Relaxed structures from a DFT study of a Ge dangling bond (backed by three Ge) near the interface of GeO2 on Ge(001)

They can include metastable forms and reference structures, such as a clean host or a free molecule. Learned potentials proposed many of the starting structures, and made any amorphous part.

A periodic cell (Ge124H5O63, charge -1), relaxed in r2SCAN:
192
Lattice="11.3532 0 0 0 11.3532 0 0.4811 -0.3806 28.5721" pbc="T T T"
O 4.995 4.851 0.117
H 4.354 9.283 0.073
O 5.817 0.597 0.585
O 3.177 2.812 0.829
O 8.548 8.251 0.79
Ge 7.244 1.396 1.325
Ge 10.53 4.738 1.305
Ge 2.022 7.425 1.305
Ge 9.751 9.472 1.321
Ge 1.94 1.682 1.465
Ge 4.284 4.027 1.516
Ge 3.86 9.166 1.499
Ge 7.47 7.095 1.684
Ge 0.1 2.852 2.644
Ge 0.179 8.378 2.667
Ge 3.038 11.19 2.703
Ge 8.61 11.199 2.663
Ge 5.928 2.797 2.837
Ge 2.936 5.62 2.759
Ge 8.835 5.526 2.914
Ge 5.74 8.347 2.861
Ge 10.103 1.298 4.053
Ge 1.518 9.876 4.143
Ge 4.488 1.261 4.151
Ge 1.522 4.168 4.169
Ge 7.188 9.86 4.171
Ge 7.297 4.203 4.278
Ge 4.394 6.905 4.276
Ge 10.178 7.021 4.254
Ge 3.014 2.729 5.522
Ge 8.711 2.694 5.572
Ge 2.957 8.42 5.576
Ge 8.676 8.455 5.568
Ge 0.108 11.263 5.572
Ge 5.824 5.54 5.695
Ge 0.199 5.582 5.665
Ge 5.854 11.261 5.653
Ge 1.57 1.329 6.958
Ge 7.294 1.318 7.044
Ge 10.102 4.136 7.016
Ge 7.267 7.026 7.006
Ge 4.401 9.822 7.009
Ge 10.069 9.851 7.034
Ge 4.399 4.102 7.053
Ge 1.601 6.998 7.064
Ge 2.976 -0.093 8.389
Ge 0.18 2.731 8.428
Ge 8.67 5.579 8.4
Ge 0.143 8.409 8.438
Ge 5.838 8.418 8.436
Ge 8.678 -0.097 8.484
Ge 5.849 2.712 8.452
Ge 3.01 5.562 8.471
Ge 4.394 1.298 9.839
Ge 7.263 4.176 9.831
Ge 1.587 9.832 9.824
Ge 10.126 1.321 9.875
Ge 1.577 4.139 9.884
Ge 4.446 6.987 9.874
Ge 10.071 6.978 9.852
Ge 7.239 9.833 9.887
Ge 8.703 2.79 11.239
Ge 0.197 -0.127 11.268
Ge 5.773 -0.116 11.277
Ge 3.017 2.717 11.295
Ge 5.849 5.551 11.287
Ge 11.491 5.565 11.273
Ge 3.016 8.436 11.254
Ge 8.661 8.393 11.29
Ge 7.201 1.395 12.567
Ge 1.584 7.007 12.631
Ge 1.625 1.255 12.712
Ge 4.423 4.153 12.729
Ge 10.101 4.16 12.738
Ge 7.234 6.972 12.72
Ge 10.129 9.81 12.674
Ge 4.381 9.833 12.764
Ge 8.626 -0.035 13.879
Ge 5.853 2.724 14.139
Ge 11.568 2.683 14.077
Ge 2.964 5.602 14.077
Ge 5.781 8.368 14.144
Ge 11.582 8.387 14.123
Ge 8.678 5.603 14.155
Ge 2.991 -0.118 14.272
Ge 7.319 9.858 15.307
Ge 10.063 1.243 15.367
Ge 1.629 4.114 15.485
Ge 4.525 1.264 15.647
Ge 7.263 4.167 15.564
Ge 4.27 7.017 15.615
Ge 10.18 6.962 15.56
Ge 1.557 9.772 15.729
Ge 9.168 8.941 16.572
Ge 10.887 10.763 16.726
Ge 8.952 2.88 16.779
Ge 3.338 3.034 16.913
Ge 11.359 5.263 16.885
Ge 5.639 5.457 16.878
Ge 6.033 11.126 16.894
O 10.113 4.084 17.322
Ge 2.954 8.395 17.285
O 4.491 4.253 17.529
H 6.917 0.617 17.809
H 0.595 5.638 18.224
O 6.387 6.441 18.167
O 8.41 8.823 18.186
O 8.47 2.155 18.331
O 10.791 0.155 18.352
O 2.528 2.457 18.383
Ge 4.712 9.719 18.382
O 2.109 7.433 18.598
O 3.963 11.08 19.241
O 10.691 7.494 19.345
O 6.748 3.906 19.552
O 5.523 8.746 19.64
Ge 6.362 7.215 19.741
Ge 9.204 8.389 19.678
O 1.108 9.745 19.683
Ge 8.256 3.022 19.823
Ge 0.97 8.006 19.814
Ge 11.07 10.791 19.912
Ge 2.613 2.946 20.057
O 9.638 4.016 20.181
O 3.852 4.148 20.293
O 1.126 3.752 20.45
O 7.966 7.447 20.45
O 9.717 9.839 20.527
Ge 5.513 4.402 20.712
Ge 3.982 0.22 20.905
O 5.628 6.132 20.919
O 11.487 0.735 20.963
O 2.862 1.544 21.063
O 8.051 1.912 21.155
O 5.609 0.713 21.31
Ge 10.97 3.9 21.306
O 1.262 7.603 21.488
O 3.526 10.21 21.881
Ge 6.583 1.914 22.113
O 10.915 5.442 22.073
O 5.896 3.529 22.181
O 10.696 2.754 22.585
O 5.709 8.404 22.593
Ge 11.24 1.098 22.656
Ge 0.445 6.738 22.794
Ge 4.443 9.494 23.18
O 10.051 0.007 23.259
O 3.412 2.828 23.617
O 10.464 7.572 23.611
O 1.305 0.966 23.669
O 6.997 1.524 23.742
O 7.727 6.432 23.721
Ge 6.139 7.186 23.809
O 1.733 6.254 23.878
H 3.928 3.534 24.024
O 4.694 6.153 23.991
O 3.242 8.633 24.109
O 5.048 10.837 24.121
Ge 2.105 2.218 24.6
Ge 9.266 6.737 24.622
Ge 3.201 6.947 24.572
O 7.946 10.358 24.633
Ge 6.58 0.098 24.656
Ge 9.544 -0.271 24.92
O 0.977 3.516 24.868
O 10.083 5.26 25.079
O 6.059 8.258 25.203
O 10.521 9.793 25.551
H 9.519 0.978 25.777
O 2.809 1.491 26.021
Ge 11.235 4.286 25.984
O 8.766 7.65 26.042
O 6.43 0.683 26.294
O 3.093 6.73 26.3
O 1.73 10.158 26.508
Ge 7.122 8.022 26.563
O 10.352 3.014 26.789
O 11.804 7.713 26.907
Ge 11.54 9.435 26.902
Ge 2.672 0.137 27.105
O 0.901 5.083 27.173
O 6.42 6.607 27.289
Ge 1.735 6.619 27.446
O 6.946 9.475 27.52
O 4.225 10.765 27.461
Ge 5.962 10.949 27.574
O 8.124 4.338 27.686
Ge 9.433 3.287 28.308
O 10.807 9.911 28.42
O 1.791 0.642 28.521
Ge 6.966 5.406 28.461
O 8.666 1.685 28.56

A periodic cell (Ge124H5O63, net moment 1 μB), relaxed in r2SCAN:
192
Lattice="11.3532 0 0 0 11.3532 0 0.4811 -0.3806 28.5721" pbc="T T T"
O 5.007 4.838 0.113
H 4.342 9.257 0.051
O 5.781 0.553 0.593
O 3.18 2.82 0.813
O 8.573 8.248 0.772
Ge 7.206 1.36 1.31
Ge 2.02 7.424 1.293
Ge 9.765 9.48 1.304
Ge 1.983 1.649 1.432
Ge 4.287 4.027 1.513
Ge 10.242 4.395 1.457
Ge 3.865 9.157 1.482
Ge 7.465 7.117 1.647
Ge 8.609 11.194 2.644
Ge 0.2 2.775 2.726
Ge 0.194 8.401 2.659
Ge 3.063 11.175 2.697
Ge 5.926 2.791 2.826
Ge 2.949 5.629 2.751
Ge 5.743 8.352 2.852
Ge 8.795 5.604 2.978
Ge 10.079 1.274 4.074
Ge 1.532 9.883 4.144
Ge 4.498 1.257 4.153
Ge 1.56 4.197 4.196
Ge 7.195 9.86 4.167
Ge 7.289 4.176 4.29
Ge 4.405 6.908 4.274
Ge 10.226 7.05 4.269
Ge 3.03 2.722 5.532
Ge 8.722 2.696 5.59
Ge 2.969 8.424 5.577
Ge 8.682 8.458 5.569
Ge 0.123 11.262 5.582
Ge 5.832 5.546 5.698
Ge 0.21 5.585 5.686
Ge 5.862 11.257 5.655
Ge 1.578 1.333 6.969
Ge 10.111 4.139 7.03
Ge 7.279 7.028 7.011
Ge 4.409 9.823 7.015
Ge 10.076 9.85 7.04
Ge 7.296 1.314 7.052
Ge 4.411 4.102 7.059
Ge 1.617 7.006 7.074
Ge 2.985 -0.093 8.396
Ge 0.19 2.733 8.44
Ge 8.677 5.582 8.41
Ge 0.153 8.413 8.447
Ge 5.847 8.419 8.442
Ge 8.687 -0.096 8.491
Ge 5.857 2.713 8.461
Ge 3.023 5.564 8.479
Ge 4.401 1.299 9.847
Ge 7.271 4.178 9.84
Ge 1.596 9.836 9.834
Ge 10.134 1.322 9.883
Ge 1.587 4.142 9.892
Ge 4.457 6.989 9.883
Ge 10.08 6.981 9.861
Ge 7.246 9.833 9.893
Ge 8.71 2.791 11.247
Ge 0.204 -0.125 11.277
Ge 5.781 -0.115 11.284
Ge 3.025 2.719 11.303
Ge 5.857 5.551 11.297
Ge 11.501 5.568 11.281
Ge 3.024 8.437 11.262
Ge 8.669 8.395 11.297
Ge 7.207 1.396 12.575
Ge 1.592 7.01 12.642
Ge 1.632 1.258 12.72
Ge 4.429 4.154 12.738
Ge 10.109 4.162 12.745
Ge 7.242 6.973 12.728
Ge 10.135 9.811 12.682
Ge 4.388 9.835 12.772
Ge 8.63 -0.034 13.886
Ge 5.857 2.723 14.148
Ge 11.574 2.685 14.086
Ge 2.97 5.602 14.087
Ge 11.587 8.388 14.131
Ge 8.685 5.605 14.164
Ge 5.787 8.368 14.152
Ge 2.997 -0.116 14.278
Ge 7.322 9.861 15.315
Ge 10.068 1.244 15.372
Ge 1.632 4.117 15.496
Ge 7.265 4.168 15.569
Ge 4.276 7.018 15.623
Ge 10.186 6.964 15.571
Ge 4.528 1.264 15.658
Ge 1.56 9.777 15.734
Ge 9.17 8.945 16.58
Ge 10.891 10.768 16.735
Ge 8.952 2.879 16.783
Ge 3.339 3.033 16.924
Ge 11.36 5.262 16.898
Ge 5.642 5.455 16.888
Ge 6.033 11.124 16.905
O 10.113 4.082 17.326
Ge 2.955 8.399 17.288
O 4.492 4.253 17.535
H 6.919 0.617 17.816
H 0.594 5.632 18.239
O 6.392 6.43 18.18
O 8.402 8.828 18.189
O 8.464 2.145 18.328
O 10.796 0.165 18.359
O 2.525 2.457 18.39
Ge 4.713 9.714 18.393
O 2.1 7.441 18.593
O 10.685 7.506 19.339
O 3.956 11.067 19.256
O 6.736 3.885 19.555
O 5.514 8.733 19.649
Ge 9.198 8.399 19.682
O 1.107 9.756 19.694
Ge 8.244 3.003 19.824
Ge 6.363 7.208 19.752
Ge 0.963 8.016 19.81
Ge 11.068 10.8 19.92
Ge 2.606 2.943 20.066
O 9.628 3.994 20.181
O 3.844 4.148 20.302
O 1.119 3.751 20.462
O 7.965 7.454 20.459
O 9.712 9.848 20.53
Ge 5.508 4.392 20.717
Ge 3.964 0.207 20.919
O 5.641 6.12 20.936
O 11.477 0.746 20.977
O 2.85 1.536 21.069
O 8.038 1.891 21.156
O 5.593 0.682 21.341
Ge 10.958 3.896 21.307
O 1.249 7.605 21.485
O 3.49 10.207 21.904
Ge 6.571 1.898 22.114
O 10.884 5.444 22.062
O 5.886 3.513 22.185
O 10.7 2.77 22.612
O 5.671 8.393 22.59
Ge 11.217 1.106 22.667
Ge 0.421 6.737 22.777
Ge 4.41 9.48 23.193
O 10.027 0.004 23.252
O 3.382 2.837 23.587
O 10.442 7.565 23.609
O 1.255 0.988 23.722
O 6.982 1.511 23.748
O 7.702 6.416 23.719
Ge 6.11 7.166 23.792
O 1.699 6.243 23.869
H 3.906 3.552 23.971
O 4.668 6.127 23.985
O 3.223 8.611 24.138
O 5.015 10.816 24.15
Ge 2.1 2.241 24.604
Ge 9.242 6.728 24.609
Ge 3.172 6.915 24.563
O 7.916 10.341 24.637
Ge 6.552 0.086 24.654
Ge 9.513 -0.283 24.906
O 1.039 3.583 24.948
O 10.06 5.253 25.096
O 6.029 8.236 25.191
O 10.484 9.78 25.549
H 9.487 0.962 25.765
O 2.834 1.507 26.011
Ge 11.223 4.308 26.006
O 8.745 7.632 26.038
O 6.406 0.672 26.298
O 3.045 6.634 26.288
Ge 7.103 8.017 26.539
O 1.705 10.188 26.467
O 10.349 2.985 26.764
O 0.455 7.728 26.897
Ge 11.531 9.447 26.879
Ge 2.663 0.147 27.075
O 0.764 5.107 27.305
O 6.396 6.609 27.286
Ge 1.706 6.61 27.45
O 6.92 9.458 27.514
O 4.195 10.753 27.477
O 8.114 4.347 27.642
Ge 5.934 10.93 27.564
Ge 9.341 3.207 28.2
Ge 6.955 5.412 28.439
O 10.822 9.923 28.412
O 1.783 0.658 28.499
O 8.58 1.632 28.49

A periodic cell (Ge124H5O63, net moment 1 μB), relaxed in r2SCAN:
192
Lattice="11.3532 0 0 0 11.3532 0 0.4811 -0.3806 28.5721" pbc="T T T"
O 4.997 4.846 0.117
H 4.364 9.274 0.066
O 5.82 0.585 0.586
O 3.173 2.813 0.84
O 8.547 8.25 0.798
Ge 7.241 1.395 1.309
Ge 10.529 4.739 1.285
Ge 2.016 7.418 1.285
Ge 9.75 9.473 1.312
Ge 1.934 1.68 1.457
Ge 4.285 4.027 1.512
Ge 3.858 9.158 1.486
Ge 7.467 7.087 1.672
Ge 0.09 2.856 2.646
Ge 0.183 8.373 2.667
Ge 3.041 11.181 2.702
Ge 8.612 11.204 2.666
Ge 5.929 2.791 2.843
Ge 2.93 5.628 2.763
Ge 8.834 5.514 2.911
Ge 5.739 8.347 2.861
Ge 4.487 1.256 4.142
Ge 10.104 1.297 4.052
Ge 1.518 9.873 4.139
Ge 1.522 4.166 4.16
Ge 10.175 7.015 4.24
Ge 7.189 9.86 4.16
Ge 7.295 4.2 4.277
Ge 4.396 6.905 4.274
Ge 3.013 2.726 5.53
Ge 8.714 2.692 5.582
Ge 2.956 8.419 5.584
Ge 8.675 8.451 5.573
Ge 0.109 11.26 5.578
Ge 5.822 5.539 5.702
Ge 0.202 5.585 5.67
Ge 5.854 11.255 5.66
Ge 1.569 1.326 6.959
Ge 7.292 1.315 7.043
Ge 10.107 4.137 7.015
Ge 7.267 7.023 7.006
Ge 4.401 9.819 7.011
Ge 10.068 9.848 7.033
Ge 4.398 4.101 7.055
Ge 1.602 6.998 7.067
Ge 2.976 -0.094 8.401
Ge 0.181 2.728 8.44
Ge 8.672 5.579 8.411
Ge 5.839 8.415 8.448
Ge 8.678 -0.101 8.494
Ge 5.848 2.71 8.463
Ge 3.01 5.559 8.484
Ge 0.142 8.409 8.45
Ge 4.394 1.296 9.845
Ge 7.264 4.175 9.836
Ge 1.587 9.832 9.83
Ge 10.125 1.319 9.88
Ge 1.577 4.136 9.891
Ge 4.446 6.986 9.88
Ge 10.073 6.978 9.859
Ge 7.239 9.83 9.893
Ge 0.196 -0.128 11.281
Ge 5.773 -0.117 11.291
Ge 3.016 2.714 11.311
Ge 8.701 2.788 11.253
Ge 5.85 5.55 11.3
Ge 11.492 5.564 11.287
Ge 3.016 8.435 11.268
Ge 8.661 8.391 11.305
Ge 7.202 1.391 12.577
Ge 1.586 7.005 12.641
Ge 1.626 1.251 12.723
Ge 4.424 4.15 12.738
Ge 10.102 4.158 12.747
Ge 7.234 6.971 12.73
Ge 10.132 9.805 12.684
Ge 4.381 9.832 12.774
Ge 8.626 -0.04 13.893
Ge 11.568 2.682 14.092
Ge 2.966 5.6 14.093
Ge 11.585 8.382 14.138
Ge 5.853 2.72 14.154
Ge 8.679 5.601 14.17
Ge 5.78 8.365 14.159
Ge 2.99 -0.121 14.288
Ge 7.315 9.857 15.32
Ge 10.063 1.241 15.375
Ge 1.628 4.116 15.497
Ge 7.26 4.167 15.573
Ge 4.268 7.018 15.627
Ge 10.18 6.961 15.573
Ge 4.524 1.262 15.659
Ge 1.556 9.771 15.74
Ge 9.164 8.941 16.585
Ge 10.885 10.764 16.738
Ge 8.946 2.876 16.791
Ge 3.335 3.033 16.927
Ge 11.357 5.261 16.904
Ge 5.639 5.458 16.894
Ge 6.03 11.125 16.909
O 10.11 4.08 17.319
Ge 2.953 8.395 17.301
O 4.489 4.253 17.532
H 6.919 0.62 17.816
H 0.59 5.625 18.247
O 6.379 6.447 18.178
O 8.406 8.819 18.195
O 8.461 2.152 18.337
O 10.789 0.156 18.359
O 2.522 2.458 18.391
Ge 4.71 9.719 18.401
O 2.1 7.427 18.596
O 3.959 11.083 19.248
O 10.687 7.491 19.343
O 6.748 3.909 19.559
Ge 9.202 8.386 19.688
O 5.521 8.746 19.653
O 1.106 9.741 19.675
Ge 8.252 3.021 19.832
Ge 6.359 7.214 19.758
Ge 0.965 8.003 19.817
Ge 11.071 10.788 19.919
Ge 2.609 2.949 20.068
O 9.64 4.009 20.176
O 3.853 4.148 20.294
O 1.124 3.76 20.454
O 7.964 7.444 20.46
O 9.717 9.837 20.532
Ge 5.512 4.4 20.723
Ge 3.976 0.223 20.913
O 5.628 6.13 20.934
O 11.487 0.733 20.967
O 2.854 1.544 21.069
O 8.049 1.909 21.161
O 5.605 0.711 21.315
Ge 10.966 3.899 21.31
O 1.257 7.602 21.491
O 3.517 10.212 21.884
Ge 6.581 1.91 22.118
O 10.903 5.443 22.074
O 5.894 3.525 22.19
O 10.695 2.754 22.59
O 5.699 8.404 22.589
Ge 11.23 1.095 22.659
Ge 0.434 6.738 22.793
Ge 4.434 9.493 23.18
O 10.037 0.005 23.255
O 3.412 2.808 23.611
O 10.453 7.574 23.609
O 1.288 0.957 23.681
O 6.997 1.517 23.746
O 7.716 6.428 23.718
Ge 6.127 7.181 23.8
O 1.717 6.255 23.885
H 3.936 3.509 24.018
O 4.682 6.148 23.985
O 3.232 8.632 24.11
O 5.038 10.832 24.129
Ge 2.102 2.211 24.595
Ge 9.254 6.735 24.615
Ge 3.192 6.944 24.564
O 7.936 10.35 24.645
Ge 6.572 0.093 24.656
Ge 9.533 -0.273 24.916
O 0.991 3.523 24.868
O 10.075 5.259 25.076
O 6.045 8.252 25.197
O 10.517 9.793 25.548
H 9.512 0.976 25.773
O 2.802 1.487 26.023
Ge 11.232 4.284 25.969
O 8.756 7.643 26.041
O 6.417 0.681 26.295
O 3.083 6.728 26.296
O 1.733 10.14 26.521
Ge 7.112 8.021 26.551
O 10.352 3.009 26.777
O 11.784 7.71 26.922
Ge 11.533 9.434 26.896
Ge 2.666 0.132 27.101
O 0.882 5.08 27.179
O 6.406 6.612 27.29
Ge 1.722 6.614 27.428
O 6.933 9.466 27.521
O 4.215 10.768 27.49
Ge 5.954 10.944 27.569
O 8.121 4.338 27.672
Ge 9.43 3.286 28.286
Ge 6.964 5.406 28.443
O 10.8 9.914 28.417
O 1.784 0.643 28.52
O 8.661 1.686 28.552

A periodic cell (Ge124H5O63, charge +1), relaxed in r2SCAN:
192
Lattice="11.3532 0 0 0 11.3532 0 0.4811 -0.3806 28.5721" pbc="T T T"
O 4.993 4.84 0.113
H 4.367 9.259 0.053
O 5.823 0.571 0.584
O 3.169 2.809 0.846
O 8.546 8.245 0.8
Ge 7.238 1.39 1.293
Ge 10.526 4.739 1.263
Ge 2.009 7.407 1.265
Ge 9.749 9.47 1.3
Ge 1.926 1.675 1.446
Ge 4.283 4.025 1.504
Ge 3.854 9.146 1.47
Ge 7.463 7.077 1.655
Ge 0.079 2.857 2.643
Ge 0.184 8.364 2.663
Ge 3.04 11.17 2.697
Ge 8.611 11.204 2.665
Ge 5.928 2.782 2.842
Ge 2.923 5.631 2.762
Ge 8.831 5.502 2.903
Ge 5.737 8.343 2.855
Ge 10.101 1.293 4.046
Ge 4.483 1.249 4.13
Ge 1.518 4.162 4.149
Ge 1.515 9.867 4.131
Ge 7.186 9.856 4.147
Ge 10.17 7.007 4.225
Ge 7.291 4.196 4.27
Ge 4.396 6.902 4.267
Ge 3.01 2.722 5.532
Ge 8.714 2.689 5.586
Ge 2.953 8.416 5.587
Ge 8.67 8.445 5.574
Ge 0.108 11.255 5.579
Ge 5.818 5.535 5.704
Ge 0.201 5.585 5.671
Ge 5.851 11.248 5.661
Ge 1.566 1.321 6.955
Ge 7.288 1.311 7.038
Ge 10.107 4.135 7.011
Ge 7.263 7.018 7.003
Ge 4.398 9.815 7.007
Ge 10.064 9.844 7.027
Ge 4.394 4.098 7.052
Ge 1.6 6.996 7.065
Ge 2.973 -0.097 8.408
Ge 0.179 2.724 8.446
Ge 8.671 5.577 8.418
Ge 8.674 -0.107 8.499
Ge 5.844 2.707 8.47
Ge 3.006 5.555 8.491
Ge 5.837 8.411 8.454
Ge 11.491 8.409 8.457
Ge 4.39 1.293 9.847
Ge 7.26 4.172 9.836
Ge 1.584 9.83 9.831
Ge 10.12 1.315 9.88
Ge 1.573 4.132 9.893
Ge 4.441 6.985 9.881
Ge 10.07 6.977 9.861
Ge 7.235 9.827 9.894
Ge 0.192 -0.13 11.292
Ge 5.77 -0.119 11.301
Ge 3.011 2.71 11.322
Ge 8.696 2.784 11.262
Ge 5.847 5.549 11.309
Ge 11.491 5.562 11.297
Ge 3.012 8.433 11.279
Ge 8.658 8.388 11.315
Ge 7.199 1.386 12.583
Ge 1.584 7.002 12.648
Ge 1.623 1.246 12.73
Ge 4.422 4.147 12.741
Ge 7.231 6.97 12.736
Ge 10.132 9.798 12.69
Ge 10.098 4.156 12.75
Ge 4.377 9.831 12.779
Ge 8.622 -0.046 13.905
Ge 11.565 2.682 14.105
Ge 2.965 5.596 14.106
Ge 5.85 2.716 14.166
Ge 8.676 5.599 14.183
Ge 5.775 8.362 14.171
Ge 11.584 8.377 14.151
Ge 2.986 -0.123 14.301
Ge 7.306 9.857 15.329
Ge 10.059 1.239 15.38
Ge 1.622 4.117 15.505
Ge 7.253 4.167 15.578
Ge 4.262 7.02 15.634
Ge 10.174 6.961 15.584
Ge 4.52 1.259 15.668
Ge 1.552 9.769 15.748
Ge 9.156 8.941 16.599
Ge 8.936 2.87 16.8
Ge 10.88 10.766 16.75
Ge 3.328 3.031 16.942
Ge 11.351 5.26 16.922
Ge 5.636 5.461 16.91
Ge 6.024 11.123 16.924
O 10.103 4.075 17.312
Ge 2.948 8.396 17.316
O 4.485 4.252 17.532
H 6.917 0.623 17.822
O 6.367 6.455 18.188
O 8.398 8.818 18.204
O 8.448 2.149 18.341
H 0.58 5.609 18.27
O 10.786 0.158 18.366
O 2.514 2.459 18.4
Ge 4.705 9.72 18.419
O 2.087 7.419 18.592
O 10.679 7.489 19.339
O 3.954 11.088 19.253
O 6.75 3.917 19.566
Ge 9.198 8.384 19.698
O 5.516 8.747 19.666
O 1.1 9.736 19.664
Ge 8.249 3.02 19.841
Ge 6.354 7.214 19.775
Ge 0.956 7.999 19.819
Ge 11.071 10.786 19.926
Ge 2.607 2.952 20.079
O 9.649 3.997 20.167
O 3.858 4.145 20.287
O 1.127 3.771 20.463
O 7.961 7.443 20.47
O 9.717 9.835 20.538
Ge 5.512 4.398 20.732
Ge 3.971 0.226 20.922
O 5.624 6.128 20.947
O 11.49 0.731 20.971
O 2.847 1.545 21.076
O 8.046 1.908 21.166
O 5.601 0.711 21.317
Ge 10.964 3.899 21.314
O 1.25 7.601 21.491
O 3.508 10.211 21.885
Ge 6.578 1.907 22.124
O 10.888 5.445 22.07
O 5.892 3.522 22.197
O 10.697 2.754 22.595
O 5.689 8.401 22.583
Ge 11.225 1.093 22.662
Ge 0.423 6.737 22.792
Ge 4.425 9.489 23.18
O 10.028 0.003 23.251
O 3.418 2.793 23.61
O 10.444 7.574 23.609
O 1.279 0.951 23.691
O 7.707 6.422 23.714
O 6.996 1.511 23.75
Ge 6.118 7.175 23.791
O 1.703 6.252 23.887
H 3.935 3.502 24.01
O 4.673 6.141 23.979
O 3.224 8.627 24.108
O 5.029 10.827 24.132
Ge 2.104 2.205 24.592
Ge 9.245 6.73 24.607
Ge 3.184 6.938 24.555
O 7.929 10.341 24.649
Ge 6.565 0.086 24.654
Ge 9.524 -0.276 24.911
O 1.004 3.529 24.866
O 10.067 5.254 25.07
O 6.033 8.246 25.189
O 10.513 9.792 25.543
H 9.502 0.97 25.771
O 2.799 1.482 26.025
Ge 11.229 4.279 25.953
O 8.748 7.633 26.039
O 6.409 0.674 26.295
O 3.073 6.721 26.29
Ge 7.103 8.017 26.538
O 1.736 10.123 26.528
O 10.351 3 26.762
O 11.767 7.704 26.933
Ge 11.527 9.43 26.888
Ge 2.662 0.125 27.095
O 0.863 5.073 27.182
O 6.393 6.61 27.284
Ge 1.709 6.605 27.41
O 6.921 9.454 27.521
O 4.207 10.769 27.514
Ge 5.948 10.935 27.564
O 8.112 4.327 27.657
Ge 9.427 3.281 28.264
Ge 6.958 5.4 28.422
O 10.796 9.914 28.413
O 1.776 0.638 28.515
O 8.662 1.681 28.544
